Relaxed structures: Pm-3m AuZn(111) on R-3m TlSbTe2(0001)

2 cells of AuZn(111) on 2 of TlSbTe2(0001), with [10-1] along [11-20]; the film is strained by +0.2% and +0.2% in the plane and +0.2% along its normal. The learned potential PET-MAD placed the film on the substrate, for up to three pairs of terminations. DFT then relaxed up to 6 Å on each side of the interface, with the rest of the substrate held and the rest of the film rigid, and the same atoms of each slab alone.

The interface (14 Au, 6 Sb, 12 Te, 6 Tl and 14 Zn atoms), relaxed in r2SCAN+rVV10:
52
Lattice="-2.2243 3.8526 0 -6.6729 -3.8526 0 0 0 50.4" pbc="T T F"
Tl -4.423 0.004 7.509
Te -6.685 -1.289 9.411
Te -4.432 2.573 9.461
Sb -4.474 -2.582 11.02
Sb -2.278 1.248 11.349
Te -4.449 0 12.934
Te 0 0 12.934
Tl -6.673 -1.284 15.096
Tl -2.224 -1.284 15.096
Te -4.449 -2.568 17.257
Te -2.224 1.284 17.257
Sb -4.449 0 18.973
Sb 0 0 18.973
Te -6.673 -1.284 20.689
Te -2.224 -1.284 20.689
Tl -4.449 -2.568 22.851
Tl -2.224 1.284 22.851
Te -4.437 0.004 25.029
Te -2.249 3.835 25.023
Sb -4.347 2.626 26.696
Sb -6.679 -1.293 26.854
Te -2.159 1.32 28.446
Te -6.882 1.157 28.632
Tl -4.377 0.039 30.378
Zn -8.103 0.442 30.984
Zn -1.65 1.599 31.218
Au -3.561 3.065 32.24
Au -6.265 -1.066 32.274
Zn -3.546 0.503 33.298
Au -5.909 1.708 33.263
Zn -8.153 0.408 33.577
Au -1.439 1.712 34.443
Zn -5.747 -0.779 34.929
Zn -3.939 2.834 34.937
Au -3.711 0.395 36.068
Au -8.125 0.41 36.173
Zn -5.934 1.676 36.979
Zn -1.485 1.676 36.979
Au -5.934 -0.892 37.887
Au -3.709 2.961 37.887
Zn -8.159 0.394 38.843
Zn -3.71 0.394 38.843
Au -5.933 1.677 39.745
Au -1.484 1.677 39.745
Zn -5.935 -0.891 40.48
Zn -3.711 2.961 40.48
Au -8.164 0.385 41.655
Au -3.716 0.385 41.655
Zn -5.943 1.669 42.619
Zn -1.494 1.669 42.619
Au -5.942 -0.9 43.027
Au -3.718 2.952 43.027

The slab of R-3m TlSbTe2(0001) alone (6 Sb, 12 Te and 6 Tl atoms), relaxed in r2SCAN+rVV10:
24
Lattice="-2.2243 3.8526 0 -6.6729 -3.8526 0 0 0 36" pbc="T T F"
Tl -4.423 0.004 6.512
Te -6.685 -1.289 8.413
Te -4.432 2.573 8.463
Sb -4.474 -2.582 10.022
Sb -2.278 1.248 10.351
Te -4.449 0 11.936
Te 0 0 11.936
Tl -6.673 -1.284 14.098
Tl -2.224 -1.284 14.098
Te -4.449 -2.568 16.26
Te -2.224 1.284 16.26
Sb -4.449 0 17.976
Sb 0 0 17.976
Te -6.673 -1.284 19.692
Te -2.224 -1.284 19.692
Tl -4.449 -2.568 21.853
Tl -2.224 1.284 21.853
Te -4.431 0.01 24.075
Te -0.014 -0.009 24.051
Sb -6.646 -1.269 25.639
Sb -2.226 -1.285 25.919
Te -6.71 1.262 27.497
Te -2.212 1.291 27.533
Tl -4.445 0.001 29.413

The strained slab of Pm-3m AuZn(111) alone (14 Au and 14 Zn atoms), relaxed in r2SCAN+rVV10:
28
Lattice="-2.2243 3.8526 0 -6.6729 -3.8526 0 0 0 25.6" pbc="T T F"
Zn -7.036 -3.142 7.513
Zn -4.868 -1.836 7.493
Zn -4.812 0.711 7.513
Zn -2.643 2.017 7.493
Au -7.054 -0.549 7.736
Au -2.606 -0.549 7.736
Au -5.923 1.546 9.854
Au -1.475 1.546 9.854
Zn -5.942 -1 10.468
Zn -3.717 2.853 10.468
Au -8.179 0.308 11.403
Au -3.731 0.308 11.403
Zn -5.966 1.647 12.389
Zn -1.517 1.647 12.389
Au -5.966 -0.921 13.297
Au -3.742 2.932 13.297
Zn -8.191 0.365 14.252
Zn -3.743 0.365 14.252
Au -5.965 1.648 15.154
Au -1.517 1.648 15.154
Zn -5.967 -0.92 15.89
Zn -3.743 2.932 15.89
Au -8.197 0.356 17.064
Au -3.748 0.356 17.064
Zn -5.975 1.64 18.028
Zn -1.526 1.64 18.028
Au -5.975 -0.929 18.436
Au -3.75 2.923 18.436

The interface (14 Au, 6 Sb, 12 Te, 6 Tl and 14 Zn atoms), relaxed in r2SCAN+rVV10:
52
Lattice="-2.2243 3.8526 0 -6.6729 -3.8526 0 0 0 50.4" pbc="T T F"
Tl -4.423 0.004 7.454
Te -6.685 -1.289 9.355
Te -4.432 2.573 9.405
Sb -4.474 -2.582 10.964
Sb -2.278 1.248 11.293
Te -4.449 0 12.878
Te 0 0 12.878
Tl -6.673 -1.284 15.04
Tl -2.224 -1.284 15.04
Te -4.449 -2.568 17.201
Te -2.224 1.284 17.201
Sb -4.449 0 18.917
Sb 0 0 18.917
Te -6.673 -1.284 20.633
Te -2.224 -1.284 20.633
Tl -4.449 -2.568 22.795
Tl -2.224 1.284 22.795
Te -0.066 -0.034 24.915
Te -4.409 0.031 25.052
Sb -6.682 -1.277 26.609
Sb -2.202 -1.267 26.837
Te -4.599 -2.648 28.319
Te -2.11 1.361 28.571
Tl -4.493 -0.008 30.11
Au -2.157 1.356 31.488
Au -4.417 -2.523 31.65
Zn -2.184 -1.227 32.223
Zn -6.657 -1.245 32.293
Au -6.66 -3.813 33.021
Au -4.41 0.062 33.352
Zn -2.179 1.349 34.107
Zn -4.451 -2.525 34.208
Au -2.184 -1.218 35.017
Au -6.665 -1.233 35.053
Zn -6.659 -3.798 35.864
Zn -4.42 0.063 36.008
Au -4.412 -2.5 36.831
Au -2.187 1.352 36.831
Zn -6.636 -1.216 37.739
Zn -2.187 -1.216 37.739
Au -6.632 -3.786 38.713
Au -4.407 0.066 38.713
Zn -4.411 -2.503 39.603
Zn -2.187 1.349 39.603
Au -6.635 -1.221 40.32
Au -2.186 -1.221 40.32
Zn -6.651 -3.792 41.633
Zn -4.426 0.061 41.633
Au -4.429 -2.507 42.379
Au -2.205 1.345 42.379
Zn -6.656 -1.222 42.963
Zn -2.208 -1.223 42.963

The strained slab of Pm-3m AuZn(111) alone (14 Au and 14 Zn atoms), relaxed in r2SCAN+rVV10:
28
Lattice="-2.2243 3.8526 0 -6.6729 -3.8526 0 0 0 25.6" pbc="T T F"
Au -4.465 -2.526 7.188
Au -2.241 1.327 7.188
Zn -6.698 -1.246 7.555
Zn -2.249 -1.246 7.555
Au -4.484 0.032 8.535
Au -0.036 0.032 8.535
Zn -4.473 -2.527 9.721
Zn -2.249 1.326 9.721
Au -6.677 -1.231 10.443
Au -2.228 -1.231 10.443
Zn -6.68 -3.801 11.34
Zn -4.456 0.052 11.34
Au -4.464 -2.522 12.3
Au -2.239 1.331 12.3
Zn -6.688 -1.238 13.207
Zn -2.239 -1.238 13.207
Au -6.684 -3.808 14.181
Au -4.46 0.045 14.181
Zn -4.463 -2.525 15.071
Zn -2.239 1.328 15.071
Au -6.687 -1.243 15.789
Au -2.238 -1.243 15.789
Zn -4.479 0.039 17.102
Zn -0.03 0.039 17.102
Au -4.482 -2.529 17.847
Au -2.257 1.323 17.847
Zn -6.708 -1.244 18.431
Zn -2.26 -1.244 18.431
